Relaxed structures: Im-3m Cs(110) on R-3m Bi(0001)

6 cells of Cs(110) on 9 of Bi(0001), with [001] along [41-50]; the film is strained by +2.5% and −3.4% in the plane and −0.5% along its normal. The learned potential PET-MAD placed the film on the substrate, for up to three pairs of terminations. DFT then relaxed up to 6 Å on each side of the interface, with the rest of the substrate held and the rest of the film rigid, and the same atoms of each slab alone.

The interface (Bi54Cs18), relaxed in r2SCAN+rVV10:
72
Lattice="-2.2618 11.7529 0 -13.5711 0 0 0 0 34.56" pbc="T T F"
Bi -13.577 2.616 6.627
Bi -9.053 2.616 6.627
Bi -4.53 2.616 6.627
Bi -11.315 6.534 6.627
Bi -6.792 6.534 6.627
Bi -2.268 6.534 6.627
Bi -13.577 10.451 6.627
Bi -9.053 10.451 6.627
Bi -4.53 10.451 6.627
Bi -9.055 0.007 8.227
Bi -4.531 0.007 8.227
Bi -0.007 0.007 8.227
Bi -11.317 3.925 8.227
Bi -6.793 3.925 8.227
Bi -2.269 3.925 8.227
Bi -13.578 7.842 8.227
Bi -9.055 7.842 8.227
Bi -4.531 7.842 8.227
Bi -11.312 1.305 10.774
Bi -6.789 1.305 10.774
Bi -2.265 1.305 10.774
Bi -13.574 5.223 10.774
Bi -9.05 5.223 10.774
Bi -4.527 5.223 10.774
Bi -11.312 9.14 10.774
Bi -6.788 9.14 10.774
Bi -2.265 9.14 10.774
Bi -13.573 2.622 12.366
Bi -9.043 2.624 12.361
Bi -4.522 2.626 12.373
Bi -11.312 6.542 12.361
Bi -6.792 6.542 12.366
Bi -2.277 6.54 12.371
Bi -13.57 10.468 12.358
Bi -9.051 10.465 12.367
Bi -4.523 10.458 12.37
Bi -11.287 3.948 14.74
Bi -13.611 7.869 14.705
Bi -9.119 0.062 14.798
Bi -6.761 3.863 14.775
Bi -2.161 3.893 14.834
Bi -9.098 7.881 14.785
Bi -6.761 11.703 14.812
Bi -2.259 11.683 14.787
Bi -4.6 7.678 14.85
Bi -6.785 1.27 16.344
Bi -9.015 5.261 16.301
Bi -13.454 5.352 16.337
Bi -2.333 9.061 16.331
Bi -11.401 9.211 16.324
Bi -2.212 1.261 16.374
Bi -11.399 1.398 16.377
Bi -4.491 5.051 16.427
Bi -6.831 9.117 16.422
Cs -8.949 2.72 19.117
Cs -13.879 10.479 19.138
Cs -4.531 7.573 19.236
Cs -9.559 7.689 19.228
Cs -4.554 0.17 19.275
Cs -1.431 3.71 19.265
Cs -13.76 1.349 23.715
Cs -5.09 3.307 23.715
Cs -9.99 5.266 23.715
Cs -14.891 7.225 23.715
Cs -6.221 9.184 23.715
Cs -11.121 11.143 23.715
Cs -4.523 0.368 28.041
Cs -9.424 2.327 28.041
Cs -14.324 4.285 28.041
Cs -5.654 6.244 28.041
Cs -10.554 8.203 28.041
Cs -15.455 10.162 28.041

The strained slab of Im-3m Cs(110) alone (Cs18), relaxed in r2SCAN+rVV10:
18
Lattice="-2.2618 11.7529 0 -13.5711 0 0 0 0 22.4" pbc="T T F"
Cs -4.553 0.38 6.871
Cs -9.454 2.338 6.871
Cs -14.354 4.297 6.871
Cs -5.684 6.256 6.871
Cs -10.585 8.215 6.871
Cs -15.485 10.174 6.871
Cs -13.789 1.359 11.203
Cs -5.118 3.318 11.203
Cs -10.019 5.277 11.203
Cs -14.92 7.235 11.203
Cs -6.249 9.194 11.203
Cs -11.15 11.153 11.203
Cs -4.552 0.378 15.529
Cs -9.452 2.337 15.529
Cs -14.353 4.296 15.529
Cs -5.683 6.255 15.529
Cs -10.583 8.213 15.529
Cs -15.484 10.172 15.529
